Relaxed structures from a DFT study of an O vacancy holding one H in amorphous In-Ga oxide (In:Ga = 1:1)

They can include metastable forms and reference structures, such as a clean host or a free molecule. Learned potentials proposed many of the starting structures, and made any amorphous part.

A periodic cell (Ga36HIn36O107, charge +1), relaxed in r2SCAN:
180
Lattice="13.1439 0 0 0 13.1439 0 0 0 13.1439" pbc="T T T"
O 5.661 7.528 0.149
In 10.408 7.383 0.198
O 3.776 12.809 0.151
O 0.094 4.036 0.26
Ga 12.744 9.976 0.35
In 2.715 10.768 0.427
O 12.725 0.905 0.542
Ga 5.239 3.52 0.523
Ga 7.999 0.414 0.642
O 9.396 5.491 0.57
In 7.387 6.391 0.629
In 8.057 10.177 0.834
O 12.064 6.294 0.93
O 11.397 11.42 0.943
In 11.292 4.116 1.034
O 6.77 4.441 1.021
O 8.667 8.159 1.044
Ga 8.189 3.272 1.092
In 0.936 2.423 1.347
O 3.367 7.771 1.335
O 0.897 11.24 1.288
O 7.33 1.757 1.738
In 3.757 0.841 1.841
O 7.966 12.091 1.8
In 5.273 8.638 1.936
O 12.484 8.986 1.929
Ga 12.004 12.954 1.851
O 4.624 2.749 2.035
O 9.768 3.133 1.974
O 4.209 10.64 2.113
O 10.37 0.434 2.597
O 1.903 1.006 2.649
O 6.745 6.938 2.642
O 12.261 2.703 2.726
O 6.894 9.731 2.668
O 1.792 3.829 2.758
In 12.293 7.261 2.965
O 5.317 0.399 3.129
In 0.232 10.449 3.113
In 6.16 11.692 3.086
O 4.125 5.487 3.185
H 1.022 6.645 3.219
In 2.748 7.178 3.228
O 9.624 10.006 3.151
Ga 6.092 2.167 3.344
In 8.408 8.186 3.258
Ga 10.561 2.132 3.464
O 12.773 12.413 3.47
O 6.799 3.94 3.62
Ga 5.96 5.56 3.605
O 1.999 9.331 3.617
In 9.427 12.026 3.602
Ga 3.336 3.9 3.74
O 11.898 5.366 3.722
O 10.344 7.389 3.885
Ga 3.608 10.308 3.852
O 4.417 8.408 3.958
In 0.212 3.962 4.081
In 1.287 0.209 4.459
O 4.537 2.78 4.58
O 9.786 3.522 4.639
Ga 10.261 5.525 4.682
O 12.664 9.108 4.687
O 2.625 11.727 4.704
O 8.405 5.688 4.841
O 7.574 12.043 4.796
O 7.332 1.862 4.873
O 5.136 10.858 4.863
In 10.559 9.377 4.964
Ga 7.931 3.736 5.112
O 10.795 1.241 5.186
O 2.244 4.423 5.347
O 5.733 6.14 5.348
O 8.299 8.664 5.327
O 10.536 11.475 5.34
O 2.701 7.309 5.562
In 1.408 9.156 5.623
Ga 4.598 7.553 5.688
O 12.904 2.955 5.778
In 6.909 10.186 5.846
Ga 7.063 0.39 5.888
O 2.28 1.422 5.913
Ga 4.093 1.8 6.038
Ga 11.455 12.903 6.029
O 5.207 0.359 6.244
O 0.172 12.834 6.207
In 7.493 6.802 6.33
O 10.782 5.172 6.416
In 10.955 2.949 6.538
In 3.831 11.813 6.49
Ga 2.379 5.808 6.617
O 5.893 8.411 6.68
O 7.244 4.252 6.915
In 1.427 3.134 6.983
O 10.736 8.82 6.989
O 2.715 10.05 6.953
O 0.81 8.259 7.369
O 3.988 5.933 7.481
O 9.192 2.29 7.556
O 7.79 13.08 7.551
O 4 2.652 7.712
O 1.083 5.12 7.71
O 5.42 11.201 7.724
O 11.033 0.074 7.838
Ga 1.023 0.223 7.771
O 7.786 10.03 7.764
Ga 12.275 8.493 7.925
In 5.292 4.359 7.987
O 8.68 7.128 8.048
Ga 9.211 8.952 8.014
O 2.886 12.999 8.143
Ga 8.149 3.49 8.448
In 10.568 5.514 8.377
Ga 2.334 8.877 8.403
Ga 9.342 0.56 8.514
O 0.72 1.906 8.489
O 11.578 3.65 8.583
In 5.863 9.379 8.667
Ga 6.438 12.426 8.657
O 4.071 8.391 8.788
O 12.058 6.856 8.88
O 0.45 12.165 9.013
Ga 3.947 1.179 9.143
O 5.779 0.846 9.328
O 5.963 6.119 9.274
O 11.99 9.652 9.309
Ga 0.574 5.837 9.425
Ga 4.006 6.629 9.426
In 11.616 11.745 9.357
O 6.618 3.37 9.488
O 8.974 4.819 9.488
O 2.021 7.015 9.46
O 9.543 12 9.592
Ga 12.729 2.804 9.72
O 9.261 9.079 9.876
O 1.774 9.708 9.909
O 3.853 4.811 10.031
O 8.961 1.552 10.119
In 7.853 7.05 10.056
O 6.747 11.336 10.144
In 2.182 11.674 10.089
O 0.671 4.213 10.406
Ga 8.493 10.727 10.418
O 3.019 2.045 10.474
O 6.534 8.648 10.508
O 3.906 12.74 10.637
In 11.36 8.208 10.658
O 11.961 1.492 10.82
In 6.958 1.712 10.964
In 5.726 4.688 11.009
O 9.885 6.823 11.255
O 13.035 6.845 11.258
In 1.813 8.082 11.319
O 3.93 7.499 11.397
In 2.582 3.908 11.489
O 11.87 11.955 11.467
Ga 10.094 1.897 11.626
In 9.268 4.755 11.636
O 7.371 5.789 11.697
O 1.445 12.888 11.691
Ga 12.886 0.304 11.934
Ga 2.965 0.82 11.916
Ga 5.297 8.827 11.909
O 3.936 10.213 11.926
In 5.4 11.833 11.924
O 5.487 2.783 12
O 10.878 3.549 12.072
O 9.005 10.82 12.221
O 6.826 0.145 12.385
O 8.372 2.841 12.366
O 2.029 5.986 12.524
O 11.38 9.062 12.537
Ga 10.426 11.895 12.589
O 1.214 9.428 12.705
O 9.694 0.467 12.845
O 4.348 4.897 12.809
Ga 0.23 5.76 12.771
O 2.524 2.304 13.045
O 6.237 10.158 13
Ga 3.772 6.611 13.09

A periodic cell (Ga36HIn36O107, charge +1), relaxed in HSE06:
180
Lattice="13.1439 0 0 0 13.1439 0 0 0 13.1439" pbc="T T T"
In 10.396 7.372 0.185
O 5.678 7.559 0.156
O 3.752 12.823 0.154
O 0.077 4.044 0.268
Ga 12.764 9.952 0.362
In 2.727 10.761 0.428
Ga 5.264 3.531 0.526
Ga 7.989 0.401 0.637
O 12.745 0.901 0.555
O 9.389 5.5 0.551
In 7.38 6.392 0.629
In 8.036 10.172 0.796
O 12.05 6.293 0.938
O 11.434 11.421 0.927
In 11.278 4.107 0.993
O 6.798 4.441 1.034
O 8.67 8.165 1.036
Ga 8.201 3.258 1.08
In 0.942 2.439 1.349
O 0.924 11.201 1.297
O 3.38 7.735 1.353
O 7.353 1.75 1.737
In 3.761 0.835 1.847
O 7.978 12.073 1.789
O 12.513 8.976 1.946
Ga 12.027 12.944 1.856
O 4.647 2.722 2.008
O 9.78 3.136 1.959
In 5.267 8.616 1.952
O 4.21 10.613 2.109
O 10.4 0.42 2.615
O 6.752 6.936 2.647
O 6.891 9.729 2.628
O 1.916 1.031 2.655
O 12.257 2.729 2.718
O 1.786 3.835 2.776
In 12.26 7.266 2.968
O 5.337 0.376 3.091
In 0.247 10.438 3.122
In 6.175 11.679 3.083
O 4.119 5.484 3.231
In 2.745 7.167 3.232
In 8.415 8.211 3.237
O 9.635 10.007 3.176
Ga 6.085 2.157 3.335
H 1.026 6.658 3.26
Ga 10.57 2.137 3.455
O 12.819 12.4 3.456
O 6.766 3.936 3.645
Ga 5.961 5.567 3.622
In 9.432 12.02 3.594
O 2.004 9.346 3.654
Ga 3.318 3.903 3.777
O 11.913 5.413 3.792
O 10.323 7.393 3.89
Ga 3.61 10.323 3.852
O 4.4 8.402 3.95
In 0.194 3.977 4.061
In 1.311 0.21 4.455
O 4.502 2.735 4.559
O 9.771 3.524 4.626
Ga 10.245 5.529 4.699
O 12.659 9.114 4.695
O 2.677 11.77 4.696
O 7.58 12.039 4.788
O 7.317 1.852 4.865
O 8.392 5.678 4.859
O 5.156 10.841 4.853
In 10.563 9.385 4.976
Ga 7.916 3.729 5.114
O 10.805 1.256 5.183
O 8.283 8.672 5.302
O 10.552 11.486 5.32
O 2.245 4.41 5.368
O 5.742 6.167 5.358
O 2.719 7.298 5.595
In 1.398 9.107 5.629
Ga 4.605 7.578 5.668
O 12.867 3.008 5.761
In 6.919 10.191 5.84
Ga 7.046 0.383 5.879
O 2.258 1.442 5.931
Ga 4.078 1.793 6.047
Ga 11.456 12.914 6.023
O 5.192 0.344 6.225
O 0.173 12.865 6.188
In 7.501 6.842 6.305
O 10.714 5.159 6.442
In 10.929 2.955 6.523
In 3.837 11.802 6.494
Ga 2.409 5.784 6.631
O 5.887 8.434 6.665
O 7.231 4.199 6.916
O 2.708 10.042 6.924
In 1.363 3.146 6.967
O 10.716 8.831 7.003
O 0.793 8.286 7.392
O 3.997 5.871 7.512
O 7.773 13.09 7.545
O 9.211 2.285 7.578
O 4.058 2.625 7.721
O 1.091 5.125 7.713
O 7.771 10.038 7.748
O 5.4 11.204 7.747
O 11.023 0.05 7.83
Ga 1.029 0.231 7.752
Ga 12.254 8.492 7.939
In 5.319 4.332 7.995
O 8.621 7.154 8.049
Ga 9.189 8.959 8.03
O 2.885 13.001 8.138
Ga 8.155 3.486 8.446
In 10.601 5.482 8.403
Ga 2.343 8.89 8.393
Ga 9.34 0.547 8.511
O 0.722 1.909 8.48
O 11.598 3.637 8.565
In 5.847 9.375 8.646
Ga 6.441 12.421 8.662
O 4.069 8.363 8.757
O 12.058 6.85 8.89
O 0.44 12.161 8.978
Ga 3.955 1.181 9.141
O 5.953 6.091 9.291
O 11.974 9.643 9.328
O 5.777 0.826 9.357
Ga 0.59 5.838 9.429
Ga 4.004 6.607 9.413
In 11.615 11.741 9.353
O 6.636 3.367 9.498
O 8.989 4.818 9.479
O 2.023 7.021 9.463
O 9.547 11.985 9.571
Ga 12.737 2.803 9.717
O 9.236 9.082 9.883
O 1.817 9.729 9.901
In 7.823 7.053 10.046
O 8.954 1.526 10.126
O 3.845 4.817 10.073
O 6.76 11.342 10.147
In 2.159 11.702 10.07
O 0.671 4.213 10.399
Ga 8.499 10.737 10.425
O 3.04 2.044 10.479
O 6.494 8.634 10.476
O 3.885 12.727 10.643
In 11.372 8.199 10.675
O 11.963 1.52 10.835
In 6.957 1.711 10.966
In 5.724 4.688 11.013
O 9.894 6.825 11.249
O 13.056 6.853 11.268
In 1.824 8.101 11.3
O 3.915 7.514 11.415
O 11.854 11.992 11.45
In 2.572 3.904 11.487
Ga 10.079 1.9 11.621
In 9.252 4.767 11.628
O 7.37 5.802 11.691
O 1.426 12.912 11.66
Ga 12.877 0.325 11.938
Ga 2.95 0.823 11.915
Ga 5.296 8.836 11.908
In 5.389 11.844 11.902
O 5.515 2.804 12.004
O 3.943 10.217 11.954
O 10.853 3.559 12.057
O 9.029 10.824 12.221
O 6.81 0.152 12.386
O 8.376 2.847 12.357
O 2.035 5.941 12.536
O 11.397 9.036 12.552
Ga 10.438 11.906 12.598
O 1.223 9.417 12.698
O 9.689 0.469 12.847
O 4.393 4.919 12.827
Ga 0.236 5.77 12.785
O 6.261 10.186 12.935
O 2.491 2.322 13.021
Ga 3.761 6.607 13.084

A periodic cell (Ga36HIn36O107, charge -1), relaxed in r2SCAN:
180
Lattice="13.1439 0 0 0 13.1439 0 0 0 13.1439" pbc="T T T"
O 5.699 7.545 0.16
In 10.444 7.469 0.222
O 3.76 12.804 0.156
O 0.068 4.067 0.375
Ga 12.754 9.954 0.412
O 12.726 0.931 0.544
Ga 5.287 3.505 0.507
In 2.727 10.728 0.454
Ga 8.01 0.395 0.64
O 9.441 5.549 0.589
In 7.414 6.393 0.634
O 12.148 6.409 0.748
In 8.055 10.173 0.845
O 11.404 11.448 0.926
O 6.816 4.434 1.011
Ga 8.211 3.239 1.062
O 8.68 8.169 1.065
In 11.274 4.263 1.173
O 3.368 7.742 1.313
O 0.899 11.216 1.297
In 0.913 2.459 1.438
O 7.334 1.744 1.716
O 7.949 12.076 1.795
Ga 11.97 12.994 1.84
In 3.752 0.83 1.853
O 9.782 3.068 1.918
O 4.666 2.703 1.979
In 5.241 8.549 2.006
O 12.346 9.027 2.007
O 4.214 10.623 2.106
O 10.313 0.419 2.567
O 1.902 0.991 2.647
O 6.735 6.914 2.647
O 6.876 9.691 2.658
O 12.274 2.631 2.823
In 12.641 7.108 2.807
O 1.721 3.799 2.945
O 5.333 0.363 3.1
In 2.416 7.132 3.104
In 6.139 11.649 3.06
O 11.54 5.242 3.171
O 4.043 5.481 3.202
O 9.582 10.025 3.154
In 0.187 10.498 3.151
Ga 6.058 2.149 3.333
In 8.455 8.158 3.269
Ga 10.539 2.108 3.444
O 12.744 12.481 3.453
O 6.731 3.937 3.627
Ga 5.876 5.551 3.582
O 1.961 9.4 3.611
In 9.398 12.039 3.628
Ga 3.577 10.317 3.841
Ga 3.278 3.932 3.886
O 10.483 7.444 3.916
O 4.311 8.395 3.931
In 0.018 4.138 4.134
In 1.256 0.259 4.466
O 4.475 2.659 4.517
Ga 10.247 5.582 4.54
O 9.742 3.495 4.605
O 2.648 11.793 4.693
O 8.4 5.717 4.763
O 5.12 10.837 4.848
O 7.537 12.037 4.79
O 7.303 1.867 4.865
In 10.624 9.38 4.915
O 12.705 9.49 4.9
Ga 7.916 3.75 5.071
H 0.301 5.631 5.075
O 10.68 1.187 5.168
O 5.693 6.132 5.331
O 8.269 8.629 5.315
O 10.469 11.474 5.368
O 2.586 4.279 5.645
O 2.677 7.293 5.593
Ga 4.557 7.561 5.613
In 1.447 9.14 5.632
O 12.858 2.814 5.719
In 6.89 10.157 5.814
Ga 7.036 0.389 5.872
O 2.245 1.367 6.036
Ga 11.432 12.892 6.014
Ga 4.06 1.822 6.072
O 5.19 0.367 6.242
O 0.142 12.854 6.193
O 10.82 5.168 6.268
In 7.461 6.78 6.296
In 10.914 2.92 6.476
In 3.839 11.825 6.477
Ga 2.386 5.816 6.67
O 5.849 8.403 6.654
O 7.263 4.322 6.893
In 1.306 3.179 6.954
O 10.729 8.82 6.96
O 2.748 10.061 6.962
O 0.828 8.292 7.406
O 7.793 13.099 7.533
O 9.177 2.326 7.556
O 3.998 5.979 7.555
Ga 1.069 0.284 7.71
O 7.777 10.023 7.729
O 5.432 11.21 7.713
O 11.02 0.115 7.825
O 4.12 2.608 7.763
O 1.073 5.145 7.764
Ga 12.277 8.549 7.89
In 5.281 4.38 8
O 8.678 7.122 7.999
Ga 9.205 8.947 7.964
In 10.592 5.542 8.236
O 2.914 12.993 8.184
Ga 8.167 3.56 8.434
Ga 2.352 8.908 8.421
Ga 9.336 0.584 8.508
O 0.742 1.942 8.509
O 11.603 3.68 8.511
Ga 6.463 12.419 8.646
In 5.879 9.382 8.654
O 12.026 6.901 8.841
O 4.084 8.444 8.863
O 0.452 12.216 8.948
Ga 3.995 1.184 9.165
O 5.999 6.135 9.29
O 11.985 9.694 9.287
In 11.625 11.79 9.329
O 5.822 0.825 9.364
Ga 0.571 5.894 9.45
Ga 4.029 6.652 9.438
O 6.655 3.392 9.477
O 9.043 4.869 9.46
O 2.052 7.048 9.466
O 9.539 11.995 9.566
Ga 12.723 2.848 9.705
O 9.26 9.073 9.833
O 1.776 9.756 9.924
O 3.89 4.818 10.043
In 7.893 7.067 10.043
In 2.175 11.737 10.034
O 9 1.558 10.121
O 6.761 11.321 10.126
Ga 8.506 10.719 10.412
O 3.052 2.048 10.494
O 0.64 4.249 10.457
O 6.554 8.646 10.505
In 11.379 8.227 10.63
O 3.913 12.748 10.658
O 11.963 1.541 10.814
In 7.005 1.719 10.955
In 5.771 4.706 11.01
O 13.081 6.856 11.174
O 9.901 6.882 11.281
In 1.857 8.121 11.314
O 3.953 7.492 11.41
O 11.865 12.015 11.432
In 2.612 3.905 11.489
Ga 10.12 1.942 11.646
In 9.339 4.81 11.639
O 7.423 5.799 11.694
O 1.43 12.92 11.656
Ga 12.882 0.352 11.935
Ga 2.951 0.828 11.941
Ga 5.329 8.833 11.925
In 5.399 11.842 11.915
O 5.526 2.793 11.975
O 3.945 10.192 11.951
O 10.912 3.594 12.098
O 9.025 10.806 12.213
O 8.402 2.871 12.333
O 6.841 0.147 12.373
O 2.054 5.904 12.474
O 11.421 9.118 12.497
Ga 10.439 11.899 12.569
Ga 0.24 5.69 12.656
O 9.696 0.473 12.827
O 4.411 4.904 12.815
O 1.231 9.342 12.79
O 6.281 10.194 12.945
O 2.483 2.318 13.056
Ga 3.774 6.591 13.082

A periodic cell (Ga36HIn36O107, charge -1), relaxed in HSE06:
180
Lattice="13.1439 0 0 0 13.1439 0 0 0 13.1439" pbc="T T T"
In 10.44 7.469 0.216
O 5.727 7.582 0.165
O 3.737 12.815 0.159
O 0.039 4.074 0.39
Ga 12.771 9.935 0.42
Ga 5.321 3.52 0.517
In 2.738 10.723 0.456
Ga 7.996 0.382 0.634
O 12.743 0.922 0.554
O 9.447 5.569 0.582
In 7.413 6.396 0.637
O 12.152 6.425 0.747
In 8.03 10.171 0.808
O 11.436 11.447 0.909
O 6.855 4.434 1.029
Ga 8.228 3.221 1.053
O 8.686 8.182 1.059
In 11.26 4.282 1.175
O 3.383 7.706 1.323
O 0.924 11.175 1.306
In 0.908 2.472 1.439
O 7.351 1.737 1.713
O 7.955 12.06 1.784
Ga 11.988 12.981 1.844
In 3.752 0.832 1.853
O 9.794 3.07 1.915
O 4.682 2.687 1.96
In 5.24 8.533 2.014
O 12.365 9.017 2.018
O 4.212 10.601 2.103
O 10.34 0.402 2.587
O 6.87 9.694 2.623
O 1.915 1.018 2.653
O 6.74 6.912 2.652
O 12.273 2.645 2.826
In 12.662 7.099 2.792
O 1.712 3.809 2.947
O 5.344 0.348 3.064
In 2.428 7.123 3.1
In 6.149 11.642 3.058
O 11.53 5.269 3.172
O 4.034 5.479 3.243
O 9.591 10.026 3.183
In 0.197 10.481 3.158
Ga 6.046 2.143 3.334
In 8.46 8.187 3.251
Ga 10.548 2.107 3.442
O 12.788 12.462 3.436
Ga 5.874 5.558 3.597
O 1.965 9.408 3.642
In 9.403 12.03 3.629
O 6.696 3.934 3.655
Ga 3.578 10.326 3.839
Ga 3.26 3.926 3.901
O 10.445 7.45 3.936
O 4.295 8.387 3.921
In 0.005 4.147 4.118
In 1.279 0.25 4.458
O 4.438 2.626 4.501
Ga 10.231 5.593 4.547
O 9.728 3.49 4.601
O 2.688 11.821 4.687
O 8.387 5.694 4.792
O 5.135 10.822 4.836
O 7.541 12.034 4.785
O 7.283 1.86 4.863
In 10.633 9.378 4.925
O 12.706 9.469 4.895
Ga 7.902 3.746 5.078
H 0.296 5.635 5.058
O 10.684 1.194 5.169
O 5.7 6.159 5.339
O 8.236 8.631 5.291
O 10.491 11.478 5.35
O 2.693 7.284 5.636
Ga 4.559 7.582 5.6
In 1.435 9.094 5.634
O 12.826 2.853 5.71
O 2.576 4.259 5.659
In 6.892 10.158 5.807
Ga 7.019 0.383 5.867
O 2.223 1.379 6.045
Ga 11.432 12.9 6.013
Ga 4.041 1.816 6.076
O 5.173 0.355 6.224
O 0.14 12.878 6.173
O 10.794 5.17 6.275
In 7.462 6.812 6.276
In 10.89 2.928 6.458
In 3.843 11.814 6.477
O 5.836 8.424 6.644
Ga 2.421 5.79 6.689
In 1.254 3.196 6.942
O 7.247 4.278 6.903
O 2.749 10.047 6.926
O 10.712 8.836 6.977
O 0.81 8.324 7.427
O 7.777 13.115 7.533
O 9.199 2.327 7.58
O 4.013 5.918 7.586
Ga 1.073 0.298 7.687
O 7.759 10.03 7.712
O 5.411 11.217 7.735
O 11.01 0.09 7.822
O 4.163 2.587 7.764
O 1.078 5.155 7.764
Ga 12.257 8.551 7.907
In 5.309 4.351 8.019
O 8.621 7.146 7.999
Ga 9.181 8.953 7.977
In 10.627 5.516 8.245
O 2.911 12.995 8.177
Ga 8.176 3.562 8.438
Ga 2.365 8.918 8.401
Ga 9.334 0.576 8.509
O 0.744 1.949 8.496
O 11.622 3.673 8.492
In 5.864 9.383 8.637
Ga 6.464 12.417 8.651
O 4.083 8.418 8.84
O 12.024 6.898 8.855
O 0.44 12.221 8.917
Ga 3.999 1.18 9.164
O 5.992 6.11 9.317
O 11.97 9.686 9.31
In 11.624 11.786 9.327
O 5.816 0.808 9.391
O 9.065 4.875 9.448
Ga 4.032 6.632 9.437
O 6.676 3.392 9.494
Ga 0.59 5.893 9.457
O 2.058 7.054 9.468
O 9.542 11.982 9.549
Ga 12.728 2.848 9.697
O 9.229 9.073 9.838
O 1.816 9.784 9.901
In 7.87 7.075 10.038
In 2.15 11.769 10.012
O 8.993 1.536 10.131
O 3.889 4.818 10.086
O 6.77 11.326 10.126
O 0.644 4.245 10.444
Ga 8.51 10.728 10.416
O 3.069 2.041 10.498
O 6.514 8.633 10.477
In 11.397 8.213 10.646
O 3.89 12.735 10.661
O 11.964 1.572 10.827
In 7.004 1.72 10.96
In 5.777 4.708 11.023
O 13.116 6.859 11.182
O 9.915 6.89 11.283
In 1.872 8.163 11.282
O 3.932 7.505 11.429
O 11.846 12.051 11.416
In 2.602 3.888 11.482
Ga 10.106 1.952 11.648
In 9.338 4.827 11.636
O 1.41 12.942 11.627
O 7.435 5.812 11.693
Ga 12.871 0.372 11.937
Ga 2.934 0.827 11.941
Ga 5.328 8.84 11.926
In 5.387 11.852 11.892
O 5.552 2.812 11.986
O 3.948 10.193 11.974
O 10.887 3.605 12.1
O 9.043 10.811 12.214
O 8.403 2.877 12.326
O 6.823 0.152 12.371
O 2.068 5.823 12.501
O 11.439 9.099 12.505
Ga 10.446 11.911 12.576
Ga 0.251 5.693 12.67
O 9.687 0.475 12.832
O 4.48 4.937 12.837
O 1.241 9.337 12.777
O 6.296 10.222 12.887
O 2.451 2.328 13.037
Ga 3.753 6.579 13.074

A periodic cell (Ga36HIn36O107, charge +1), relaxed in r2SCAN:
180
Lattice="13.1439 0 0 0 13.1439 0 0 0 13.1439" pbc="T T T"
O 5.675 7.539 0.154
In 10.45 7.473 0.244
O 3.757 12.815 0.156
Ga 12.754 9.953 0.379
In 2.717 10.737 0.443
O 12.643 0.84 0.495
Ga 5.324 3.528 0.53
O 0.114 4.082 0.48
Ga 8.001 0.402 0.647
O 9.45 5.541 0.614
In 7.414 6.407 0.618
O 12.131 6.375 0.836
In 8.019 10.175 0.837
O 11.357 11.408 0.946
O 6.85 4.446 1.037
O 8.671 8.176 1.049
Ga 8.26 3.263 1.097
In 11.281 4.29 1.164
In 0.821 2.273 1.298
O 3.35 7.765 1.322
O 0.881 11.225 1.278
O 7.367 1.766 1.738
In 3.759 0.883 1.826
O 7.939 12.08 1.803
Ga 11.918 12.946 1.851
O 4.673 2.76 2.025
O 9.836 3.109 1.987
In 5.247 8.587 1.978
O 12.372 9.002 1.966
H 1.845 4.596 2.066
O 4.207 10.65 2.105
O 10.302 0.42 2.613
O 6.762 6.935 2.637
O 1.929 1.109 2.694
O 1.844 3.862 2.702
O 6.875 9.712 2.675
O 12.36 2.517 2.838
In 12.6 7.163 2.903
O 5.318 0.408 3.116
In 0.163 10.48 3.12
In 6.127 11.68 3.07
O 4.099 5.524 3.154
In 2.45 7.242 3.162
O 9.609 9.993 3.164
Ga 6.118 2.16 3.327
In 8.461 8.155 3.253
O 11.798 5.199 3.41
O 12.758 12.464 3.446
Ga 10.572 2.095 3.49
O 6.79 3.942 3.632
Ga 5.946 5.561 3.567
O 1.957 9.421 3.619
In 9.385 12.002 3.622
Ga 3.584 10.339 3.839
Ga 3.398 3.999 3.863
O 10.495 7.376 3.863
O 4.313 8.411 3.913
In 0.146 3.941 4.107
In 1.263 0.233 4.461
O 4.534 2.789 4.605
O 9.794 3.51 4.649
Ga 10.292 5.55 4.606
O 2.64 11.782 4.714
O 8.438 5.698 4.817
O 12.686 9.345 4.811
O 7.543 12.035 4.796
O 7.334 1.862 4.873
In 10.598 9.353 4.939
O 5.119 10.844 4.861
Ga 7.945 3.743 5.104
O 10.792 1.231 5.21
O 2.172 4.454 5.296
O 5.708 6.136 5.313
O 8.304 8.622 5.31
O 10.497 11.468 5.353
O 2.693 7.346 5.605
Ga 4.579 7.572 5.589
In 1.422 9.226 5.649
O 12.921 2.952 5.814
In 6.91 10.152 5.802
Ga 7.062 0.388 5.889
O 2.269 1.458 5.908
Ga 11.439 12.88 6.035
Ga 4.085 1.788 6.052
O 5.208 0.361 6.249
O 0.16 12.849 6.211
O 10.921 5.208 6.314
In 7.468 6.779 6.308
In 10.957 2.943 6.536
In 3.835 11.82 6.496
Ga 2.353 5.844 6.624
O 5.865 8.402 6.633
O 7.271 4.284 6.912
In 1.447 3.136 7.02
O 10.728 8.791 6.972
O 2.697 10.097 7.008
O 0.819 8.245 7.367
O 3.965 5.857 7.492
O 9.199 2.304 7.566
O 7.787 13.094 7.556
O 3.988 2.644 7.725
O 1.084 5.112 7.72
O 7.766 10.008 7.729
O 5.405 11.206 7.742
O 11.026 0.073 7.846
Ga 0.998 0.226 7.784
Ga 12.277 8.489 7.897
In 5.306 4.335 7.998
O 8.682 7.106 8.017
Ga 9.199 8.938 7.98
O 2.867 13.016 8.147
In 10.563 5.543 8.273
Ga 2.331 8.86 8.408
Ga 9.339 0.565 8.53
O 0.711 1.91 8.514
Ga 8.179 3.519 8.462
O 11.581 3.679 8.558
In 5.85 9.364 8.637
Ga 6.438 12.426 8.659
O 4.067 8.367 8.779
O 12.05 6.855 8.869
O 0.427 12.165 9.021
Ga 3.946 1.166 9.164
O 5.78 0.848 9.34
O 5.975 6.115 9.268
O 11.979 9.64 9.285
In 11.587 11.718 9.334
Ga 0.567 5.843 9.44
Ga 4.008 6.599 9.402
O 6.646 3.375 9.485
O 9.026 4.848 9.485
O 2.035 7 9.459
O 9.517 11.982 9.577
Ga 12.709 2.826 9.72
O 9.236 9.059 9.848
O 1.761 9.701 9.911
In 7.872 7.067 10.05
O 8.987 1.56 10.137
O 3.881 4.796 10.05
O 6.741 11.339 10.145
In 2.177 11.667 10.067
Ga 8.476 10.707 10.415
O 3.028 2.044 10.502
O 0.648 4.219 10.45
O 6.517 8.645 10.492
In 11.38 8.195 10.644
O 3.891 12.739 10.631
O 11.945 1.516 10.823
In 6.989 1.711 10.963
In 5.764 4.703 11.013
O 13.087 6.833 11.221
O 9.905 6.864 11.302
In 1.84 8.095 11.312
O 3.922 7.487 11.411
O 11.833 11.941 11.436
In 2.616 3.9 11.504
Ga 10.116 1.933 11.672
In 9.347 4.799 11.651
O 7.421 5.795 11.694
O 1.425 12.876 11.675
Ga 12.857 0.272 11.878
Ga 2.94 0.803 11.925
Ga 5.291 8.831 11.909
O 3.918 10.213 11.915
In 5.39 11.841 11.913
O 5.532 2.796 12.001
O 10.934 3.586 12.141
O 8.988 10.797 12.217
O 6.817 0.155 12.392
O 8.424 2.868 12.369
O 11.415 9.104 12.496
O 2.058 5.852 12.556
Ga 10.408 11.876 12.581
Ga 0.238 5.703 12.707
O 9.687 0.459 12.846
O 4.423 4.908 12.832
O 1.232 9.351 12.77
O 6.226 10.175 12.97
O 2.472 2.28 13.066
Ga 3.785 6.601 13.098
